Relaxed structures from a DFT study of one added water molecule (whole or as two hydroxyls) in amorphous In-Zn oxide (In:Zn = 2:1)

They can include metastable forms and reference structures, such as a clean host or a free molecule. Learned potentials proposed many of the starting structures, and made any amorphous part.

A periodic cell (H2In48O97Zn24), relaxed in r2SCAN:
171
Lattice="13.0123 0 0 0 13.0123 0 0 0 13.0123" pbc="T T T"
O 12.232 7.986 0.412
O 3.664 1.29 0.592
In 2.751 12.248 0.653
In 9.166 2.705 0.931
O 10.512 6.036 0.87
In 4.164 9.348 0.881
O 7.761 11.029 0.936
Zn 5.728 4.771 1.004
O 2.715 7.863 0.963
O 0.943 5.517 1.137
Zn 7.31 0.061 1.214
O 7.111 6.169 1.168
Zn 1.026 9.023 1.206
Zn 9.692 11.025 1.227
H 10.413 5.244 1.421
O 0.192 12.121 1.42
O 0.908 2.254 1.55
In 12.13 0.993 1.59
In 7.465 8.899 1.615
O 11.159 2.893 1.671
O 3.967 5.448 1.716
O 2.759 10.527 1.872
O 10.43 12.648 2.195
In 12.976 4.053 2.251
In 11.196 7.586 2.285
O 10.793 9.8 2.3
O 8.163 1.369 2.364
O 5.606 3.124 2.37
O 5.7 12.636 2.352
In 4.531 1.276 2.56
O 8.674 4.02 2.551
O 5.447 9.099 2.575
In 2.254 6.685 2.69
O 0.428 7.876 2.667
O 2.727 0.114 2.754
O 8.904 7.795 2.811
In 12.055 11.426 3.018
In 7.973 5.926 3.115
Zn 5.911 11.005 3.238
O 11.492 5.314 3.319
Zn 7.266 2.758 3.364
Zn 10.439 3.675 3.472
In 4.398 4.387 3.589
O 7.69 10.202 3.643
Zn 9.365 0.512 3.655
O 12.565 0.553 3.766
In 2.673 11.361 3.842
In 1.517 1.458 3.857
O 6.13 5.534 4.036
O 0.77 10.542 4.032
O 0.435 3.234 4.102
In 9.689 9.456 4.116
O 3.66 2.379 4.218
O 2.589 5.26 4.159
Zn 4.558 8.67 4.281
O 2.704 7.951 4.418
O 11.231 8.014 4.412
O 10.115 2.185 4.645
In 0.464 8.368 4.669
O 4.433 10.641 4.689
O 11.167 10.992 4.878
O 8.844 5.615 5.046
O 7.013 2.594 5.249
O 8.534 12.558 5.175
Zn 0.93 4.591 5.274
Zn 11.831 1.535 5.399
O 1.782 12.95 5.428
In 10.991 6.197 5.457
Zn 7.451 10.803 5.457
O 0.127 6.464 5.681
O 5.124 7.528 5.843
In 0.08 11.525 5.816
O 5.458 0.139 5.893
In 3.275 6.393 5.925
In 4.877 2.259 5.991
In 8.95 3.623 6.003
In 6.531 5.79 6.064
O 9.031 9.758 6.071
O 4.657 4.551 6.273
O 10.907 4.349 6.407
O 0.477 9.404 6.439
In 7.42 0.756 6.544
Zn 4.818 11.488 6.501
In 9.981 11.718 6.552
O 0.132 2.297 6.712
O 1.939 4.977 6.828
O 11.712 12.94 6.77
O 6.559 10.453 7.134
In 1.502 0.795 7.402
O 8.831 2.122 7.408
O 7.635 4.648 7.411
O 3.238 2.005 7.54
O 7.375 7.368 7.522
O 10.819 7.382 7.454
Zn 0.833 6.504 7.569
O 2.617 7.541 7.637
In 5.535 8.651 7.589
Zn 12.018 8.944 7.603
In 9.12 8.533 7.686
O 1.031 11.6 7.723
O 5.954 1.911 7.798
Zn 3.213 3.96 7.776
O 4.021 10.24 7.764
In 12.03 3.557 7.902
In 2.012 9.631 7.883
O 10.962 10.471 8.024
O 8.53 12.495 7.968
Zn 7.225 3.086 8.565
O 12.945 5.208 8.796
In 12.14 12.022 8.789
O 0.194 8.044 8.908
In 4.544 1.019 9.043
Zn 9.479 1.275 8.963
In 7.747 5.952 9.125
In 7.419 11.104 9.084
O 0.422 0.761 9.249
O 5.158 7.433 9.191
O 3.119 12.528 9.312
O 3.045 4.913 9.463
O 8.612 9.362 9.48
O 10.962 2.9 9.587
O 9.755 5.659 9.611
In 11.527 6.731 9.591
In 3.16 7.1 9.706
O 5.854 12.477 9.664
O 10.712 0.148 9.937
O 6.506 4.418 9.914
O 2.587 9.293 9.95
In 4.11 10.863 10.048
O 7.974 1.989 10.109
O 5.945 9.91 10.367
O 0.119 11.157 10.435
Zn 1.58 12.609 10.367
In 1.084 4.761 10.589
In 12.183 1.615 10.695
O 4.295 2.192 10.694
In 0.586 8.96 10.836
Zn 7.099 0.508 10.878
In 4.593 4.293 10.865
Zn 10.405 4.308 10.855
O 11.407 8.405 10.924
O 7.674 6.873 11.001
In 5.93 7.894 11.13
O 8.168 11.607 11.08
O 1.584 6.807 11.204
O 0.597 2.895 11.33
O 12.054 5.363 11.302
In 9.609 9.429 11.308
Zn 7.504 3.431 11.369
O 4.436 6.437 11.57
In 9.806 12.782 11.803
O 2.768 4.15 12.115
O 1.544 0.122 12.212
O 9.053 4.195 12.307
In 6.371 11.039 12.257
Zn 5.117 1.728 12.408
O 4.126 11.007 12.386
O 10.634 10.954 12.446
O 6.191 0.129 12.547
O 11.703 0.608 12.485
O 5.906 3.561 12.514
In 12.733 11.616 12.478
O 1.013 9.962 12.609
O 8.658 1.155 12.723
In 1.993 2.262 12.735
H 11.708 8.297 12.652
In 8.639 6.329 12.756
In 2.854 6.046 12.928
Zn 12.504 6.127 12.948
O 8.911 8.434 13.006
O 6.017 8.969 12.958

A periodic cell (H2In48O97Zn24), relaxed in HSE06:
171
Lattice="13.0123 0 0 0 13.0123 0 0 0 13.0123" pbc="T T T"
O 12.216 7.967 0.42
O 3.668 1.313 0.592
In 2.863 12.275 0.605
In 9.159 2.703 0.932
O 10.491 6.049 0.896
In 4.166 9.339 0.877
O 7.746 11.012 0.937
Zn 5.722 4.774 1.006
O 2.718 7.857 0.969
Zn 0.98 8.937 1.144
Zn 7.297 0.071 1.203
O 0.942 5.5 1.154
O 7.112 6.167 1.184
Zn 9.688 11.037 1.224
O 0.121 12.107 1.43
O 0.866 2.252 1.516
H 10.4 5.269 1.457
In 12.106 0.98 1.579
In 7.453 8.898 1.607
O 11.143 2.875 1.67
O 3.958 5.454 1.723
O 2.827 10.592 1.831
O 10.409 12.647 2.21
In 12.963 4.032 2.252
In 11.173 7.607 2.285
O 10.769 9.8 2.317
O 5.677 12.653 2.343
O 8.148 1.38 2.361
O 5.595 3.132 2.372
O 8.661 4.028 2.534
In 4.525 1.293 2.57
O 5.448 9.101 2.567
In 2.251 6.677 2.691
O 0.422 7.86 2.673
O 2.721 0.143 2.757
O 8.869 7.804 2.815
In 12.026 11.435 3.038
In 7.965 5.925 3.128
Zn 5.91 11.012 3.221
O 11.508 5.281 3.32
Zn 7.26 2.771 3.367
Zn 10.412 3.674 3.463
In 4.404 4.39 3.592
Zn 9.346 0.528 3.66
O 7.681 10.213 3.668
O 12.543 0.571 3.754
In 2.661 11.369 3.791
In 1.493 1.439 3.854
O 0.773 10.556 4.03
O 0.502 3.239 4.08
O 6.14 5.516 4.065
In 9.672 9.449 4.123
O 3.697 2.386 4.233
O 2.622 5.28 4.167
Zn 4.545 8.683 4.282
O 2.697 7.945 4.412
O 11.213 7.998 4.396
O 10.102 2.202 4.66
In 0.462 8.367 4.661
O 4.402 10.656 4.666
O 11.178 10.973 4.891
O 8.878 5.588 5.02
O 8.555 12.564 5.199
O 7.013 2.589 5.256
Zn 0.948 4.607 5.26
Zn 11.813 1.523 5.408
In 10.991 6.188 5.448
O 1.745 12.976 5.431
Zn 7.476 10.815 5.482
O 0.116 6.47 5.674
In 0.092 11.511 5.823
O 5.487 0.128 5.909
In 3.269 6.404 5.932
O 5.116 7.524 5.855
In 4.887 2.24 5.995
In 8.948 3.627 6.014
In 6.493 5.768 6.091
O 9.05 9.748 6.084
O 4.652 4.555 6.3
O 10.888 4.37 6.44
O 0.491 9.393 6.431
Zn 4.828 11.468 6.481
In 7.43 0.757 6.554
In 9.998 11.713 6.56
O 0.094 2.317 6.73
O 1.944 4.987 6.824
O 11.728 12.928 6.758
O 6.569 10.424 7.149
In 1.47 0.825 7.381
O 8.815 2.129 7.415
O 7.637 4.658 7.408
O 3.228 1.988 7.54
O 10.803 7.393 7.459
Zn 0.826 6.501 7.565
O 7.366 7.357 7.556
O 2.603 7.54 7.642
In 5.534 8.643 7.594
Zn 12.014 8.941 7.587
In 9.103 8.521 7.692
O 1.046 11.594 7.716
O 5.939 1.905 7.797
Zn 3.215 3.959 7.771
O 4.026 10.227 7.753
In 12.017 3.585 7.914
In 2.025 9.633 7.869
O 10.998 10.493 8.014
O 8.536 12.483 7.958
Zn 7.203 3.085 8.565
O 12.949 5.212 8.81
In 12.158 12.028 8.785
O 0.174 8.044 8.916
In 4.539 1.003 9.038
Zn 9.475 1.296 8.975
In 7.77 5.939 9.136
In 7.437 11.101 9.085
O 0.433 0.751 9.239
O 5.124 7.477 9.211
O 3.149 12.506 9.362
O 3.049 4.912 9.469
O 8.662 9.385 9.484
O 10.981 2.908 9.599
O 9.77 5.682 9.631
In 11.541 6.735 9.607
O 5.866 12.468 9.626
In 3.148 7.097 9.708
O 10.725 0.16 9.922
O 6.505 4.429 9.905
O 2.578 9.3 9.931
In 4.136 10.839 10.033
O 7.968 1.993 10.118
O 5.968 9.909 10.376
O 0.11 11.173 10.444
Zn 1.585 12.606 10.371
In 1.097 4.76 10.594
In 12.2 1.612 10.679
O 4.342 2.201 10.667
In 0.582 8.99 10.803
Zn 7.095 0.488 10.853
In 4.593 4.295 10.862
Zn 10.417 4.32 10.869
O 7.658 6.855 11.008
O 11.424 8.395 10.952
In 5.928 7.887 11.133
O 8.165 11.636 11.073
O 1.602 6.794 11.202
O 0.633 2.876 11.286
O 12.073 5.357 11.313
In 9.634 9.415 11.319
Zn 7.499 3.443 11.365
O 4.438 6.429 11.574
In 9.821 12.788 11.78
O 2.769 4.141 12.124
O 1.57 0.106 12.232
In 6.386 11.036 12.25
O 9.049 4.202 12.314
Zn 5.12 1.742 12.4
O 4.158 10.994 12.364
O 10.625 10.963 12.437
O 6.189 0.131 12.532
O 11.721 0.605 12.46
O 5.902 3.578 12.506
In 12.745 11.616 12.489
H 11.736 8.271 12.629
O 0.983 9.939 12.591
O 8.694 1.141 12.739
In 1.975 2.261 12.742
In 8.619 6.326 12.769
In 2.863 6.037 12.928
Zn 12.495 6.103 12.973
O 8.894 8.426 12.992
O 6.007 8.961 12.955

A periodic cell (H2In48O97Zn24), relaxed in r2SCAN:
171
Lattice="13.0123 0 0 0 13.0123 0 0 0 13.0123" pbc="T T T"
H 10.814 8.297 0.119
H 12.424 8.849 0.114
O 11.747 8.067 0.374
O 3.721 1.403 0.588
In 2.975 12.367 0.643
In 9.201 2.785 0.914
O 2.735 7.955 0.95
In 4.253 9.359 0.856
O 7.78 11.069 0.903
Zn 5.724 4.878 0.961
O 10.466 5.952 0.958
O 0.827 5.616 1.065
O 7.137 6.242 1.133
Zn 7.325 0.106 1.164
Zn 9.713 11.067 1.204
O 0.193 12.108 1.417
O 0.926 2.29 1.512
Zn 1.274 9.341 1.481
In 12.16 1.009 1.585
In 7.531 8.924 1.576
O 11.181 2.891 1.691
O 3.937 5.508 1.666
O 2.795 10.585 1.824
In 12.959 4.087 2.194
O 5.622 12.625 2.224
O 10.443 12.707 2.177
O 8.134 1.392 2.349
O 5.613 3.188 2.339
O 10.771 9.853 2.304
In 11.162 7.348 2.408
O 5.491 9.133 2.546
In 4.584 1.339 2.572
O 8.647 4.014 2.567
In 2.205 6.719 2.637
O 0.403 7.956 2.598
O 2.768 0.171 2.728
O 8.895 7.827 2.823
In 12.032 11.449 3.009
In 7.995 5.938 3.072
Zn 5.951 11.049 3.195
Zn 7.263 2.791 3.355
Zn 10.436 3.764 3.426
O 11.579 5.35 3.431
In 4.398 4.445 3.541
Zn 9.373 0.578 3.629
O 7.708 10.263 3.619
O 12.607 0.569 3.764
In 1.542 1.509 3.84
In 2.697 11.441 3.846
O 6.142 5.57 3.997
O 0.808 10.569 3.965
O 0.46 3.276 4.051
O 2.586 5.306 4.11
In 9.707 9.489 4.09
O 3.678 2.429 4.205
Zn 4.567 8.706 4.235
O 2.705 7.99 4.356
O 11.229 8.033 4.436
O 10.142 2.243 4.617
In 0.459 8.405 4.631
O 4.453 10.679 4.646
O 11.21 11.013 4.891
O 8.872 5.63 5.017
O 7.011 2.621 5.238
Zn 0.927 4.647 5.222
O 8.569 12.601 5.159
Zn 11.845 1.564 5.375
Zn 7.479 10.85 5.434
O 1.83 12.966 5.405
In 11.015 6.221 5.509
O 0.158 6.518 5.671
O 5.138 7.563 5.789
In 0.11 11.566 5.785
O 5.466 0.173 5.853
In 3.291 6.428 5.873
In 4.893 2.309 5.981
In 8.979 3.648 5.984
In 6.551 5.811 6.023
O 9.057 9.804 6.05
O 4.667 4.593 6.246
O 10.929 4.369 6.429
O 0.49 9.457 6.39
In 7.43 0.786 6.516
Zn 4.832 11.516 6.467
In 10.014 11.761 6.546
O 0.182 2.303 6.681
O 1.955 5.01 6.781
O 11.746 12.975 6.769
O 6.56 10.475 7.096
In 1.538 0.802 7.401
O 8.842 2.144 7.385
O 7.643 4.672 7.38
O 10.831 7.429 7.428
O 3.252 2.048 7.53
Zn 0.886 6.538 7.546
O 7.38 7.385 7.479
In 5.534 8.665 7.546
O 2.699 7.576 7.605
In 9.113 8.555 7.645
Zn 12.033 8.996 7.574
O 4.023 10.268 7.741
O 1.05 11.619 7.71
O 5.968 1.932 7.784
Zn 3.216 4.008 7.757
In 12.09 3.56 7.878
In 2.006 9.63 7.87
O 8.54 12.525 7.944
O 10.98 10.513 8.037
Zn 7.247 3.114 8.534
O 12.969 5.24 8.762
O 0.28 8.088 8.802
In 12.193 12.029 8.804
Zn 9.506 1.294 8.935
In 4.554 1.078 9.043
In 7.418 11.133 9.04
In 7.735 5.979 9.107
O 5.208 7.462 9.176
O 0.456 0.766 9.258
O 3.133 12.577 9.281
O 3.045 4.962 9.444
O 8.571 9.374 9.431
O 10.993 2.906 9.543
O 9.75 5.64 9.508
In 11.51 6.732 9.497
O 5.853 12.505 9.625
In 3.2 7.145 9.687
O 10.74 0.163 9.921
O 6.479 4.441 9.871
O 2.594 9.336 9.964
In 4.136 10.893 9.972
O 7.997 2.024 10.086
O 5.954 9.939 10.353
Zn 1.636 12.66 10.395
O 0.217 11.158 10.479
In 1.065 4.821 10.592
In 12.201 1.642 10.679
O 4.273 2.236 10.703
O 11.4 8.474 10.664
Zn 7.116 0.537 10.825
Zn 10.389 4.318 10.783
In 0.556 8.931 10.776
In 4.577 4.348 10.854
O 7.721 6.843 11.028
O 8.188 11.655 11.028
O 1.586 6.877 11.147
In 5.994 7.905 11.113
O 12.032 5.408 11.24
In 9.657 9.492 11.199
O 0.626 2.92 11.294
Zn 7.5 3.49 11.328
O 4.429 6.509 11.56
In 9.82 12.834 11.792
O 2.746 4.229 12.101
O 1.619 0.109 12.249
O 9.069 4.182 12.244
In 6.413 11.072 12.215
Zn 5.176 1.807 12.394
O 4.163 11.019 12.386
O 10.639 10.998 12.401
O 6.198 0.171 12.491
O 11.745 0.632 12.469
O 5.91 3.645 12.488
In 12.747 11.637 12.484
O 8.683 1.191 12.741
In 2.019 2.311 12.71
In 8.762 6.327 12.792
O 0.469 9.643 12.772
In 2.795 6.141 12.888
O 9.06 8.489 12.949
O 6.104 8.998 12.927
Zn 12.168 6.082 12.988

A periodic cell (H2In48O97Zn24), relaxed in HSE06:
171
Lattice="13.0123 0 0 0 13.0123 0 0 0 13.0123" pbc="T T T"
H 12.392 8.847 0.125
H 10.788 8.298 0.158
O 11.726 8.082 0.402
O 3.705 1.402 0.578
In 2.995 12.365 0.624
In 9.2 2.783 0.914
In 4.258 9.362 0.865
O 7.768 11.058 0.905
Zn 5.72 4.866 0.957
O 10.466 5.971 0.953
O 2.755 7.945 0.951
O 0.83 5.608 1.08
O 7.138 6.224 1.144
Zn 7.319 0.124 1.152
Zn 9.711 11.089 1.204
O 0.14 12.1 1.414
O 0.892 2.286 1.477
Zn 1.279 9.322 1.453
In 12.139 1.005 1.566
In 7.529 8.936 1.576
O 11.172 2.889 1.686
O 3.93 5.503 1.67
O 2.785 10.593 1.807
In 12.955 4.072 2.187
O 5.622 12.652 2.236
O 10.435 12.723 2.184
O 8.13 1.407 2.343
O 5.599 3.188 2.34
O 10.749 9.881 2.323
In 11.165 7.317 2.423
O 8.635 4.026 2.546
O 5.488 9.146 2.546
In 4.567 1.348 2.559
In 2.212 6.716 2.635
O 0.418 7.949 2.607
O 2.759 0.175 2.72
O 8.869 7.83 2.821
In 12.011 11.467 3.024
In 7.983 5.939 3.083
Zn 5.952 11.061 3.19
Zn 7.258 2.803 3.353
Zn 10.414 3.783 3.413
O 11.6 5.339 3.424
In 4.402 4.441 3.541
Zn 9.363 0.6 3.632
O 7.701 10.268 3.641
O 12.591 0.593 3.742
In 1.525 1.491 3.826
In 2.677 11.443 3.818
O 0.524 3.285 4.022
O 6.15 5.547 4.025
O 0.801 10.582 3.972
O 2.619 5.325 4.113
In 9.7 9.481 4.086
O 3.703 2.421 4.206
Zn 4.555 8.719 4.242
O 2.703 7.984 4.356
O 11.221 8.02 4.42
O 10.136 2.27 4.626
In 0.463 8.404 4.627
O 4.422 10.694 4.633
O 11.221 11.008 4.902
O 8.914 5.603 4.987
O 7.008 2.613 5.24
Zn 0.943 4.661 5.206
O 8.589 12.61 5.177
Zn 11.833 1.558 5.374
O 1.795 12.982 5.396
In 11.015 6.22 5.512
Zn 7.51 10.859 5.457
O 0.149 6.524 5.667
O 5.132 7.553 5.805
In 0.115 11.546 5.797
O 5.495 0.158 5.876
In 3.284 6.435 5.879
In 4.898 2.283 5.975
In 8.979 3.652 5.992
In 6.509 5.783 6.05
O 9.082 9.793 6.053
O 4.66 4.586 6.263
O 0.506 9.443 6.388
In 7.44 0.79 6.524
O 10.912 4.393 6.46
Zn 4.845 11.493 6.458
In 10.032 11.761 6.549
O 0.145 2.329 6.694
O 1.96 5.018 6.774
O 11.765 12.969 6.757
O 6.573 10.444 7.11
In 1.496 0.828 7.371
O 8.829 2.152 7.388
O 7.646 4.683 7.376
O 10.816 7.439 7.433
O 3.236 2.023 7.522
Zn 0.884 6.535 7.544
O 7.375 7.374 7.514
O 2.69 7.571 7.613
In 9.096 8.55 7.645
In 5.537 8.654 7.551
Zn 12.034 8.992 7.569
Zn 3.215 3.999 7.749
O 4.027 10.248 7.737
O 1.066 11.617 7.703
O 5.948 1.933 7.779
In 12.072 3.585 7.892
In 2.014 9.626 7.87
O 8.546 12.513 7.93
O 11.016 10.534 8.021
Zn 7.222 3.116 8.532
O 12.973 5.241 8.773
O 0.272 8.087 8.81
In 12.208 12.032 8.801
Zn 9.501 1.317 8.944
In 4.543 1.056 9.027
In 7.435 11.135 9.042
In 7.763 5.969 9.12
O 0.465 0.753 9.246
O 5.18 7.512 9.202
O 3.164 12.546 9.34
O 3.049 4.96 9.446
O 8.62 9.405 9.429
O 9.767 5.655 9.526
In 11.525 6.735 9.502
O 11.012 2.912 9.559
O 5.864 12.495 9.58
In 3.194 7.139 9.69
O 10.749 0.173 9.905
O 6.486 4.46 9.867
O 2.587 9.339 9.957
In 4.162 10.863 9.952
O 7.985 2.027 10.089
O 5.971 9.943 10.378
Zn 1.633 12.641 10.395
O 0.201 11.159 10.485
In 1.076 4.82 10.596
In 12.218 1.634 10.664
O 4.312 2.242 10.663
O 11.414 8.459 10.676
Zn 7.104 0.519 10.797
In 4.579 4.345 10.846
Zn 10.408 4.332 10.802
In 0.559 8.938 10.771
O 7.718 6.846 11.034
O 8.175 11.686 11.023
O 1.604 6.87 11.148
In 5.993 7.898 11.127
O 12.056 5.413 11.248
In 9.681 9.468 11.207
O 0.652 2.905 11.253
Zn 7.497 3.494 11.328
O 4.435 6.495 11.56
In 9.824 12.841 11.763
O 2.744 4.221 12.103
In 6.419 11.074 12.22
O 1.624 0.095 12.257
O 9.066 4.188 12.252
O 11.752 0.627 12.443
Zn 5.157 1.804 12.376
O 4.188 11.012 12.415
O 10.62 11.007 12.386
O 6.198 0.175 12.479
O 5.898 3.645 12.474
In 12.734 11.629 12.485
In 1.999 2.306 12.708
O 8.717 1.184 12.75
In 8.748 6.327 12.809
O 0.453 9.636 12.758
In 2.809 6.13 12.887
O 9.063 8.482 12.944
O 6.103 8.988 12.935
Zn 12.175 6.099 12.992
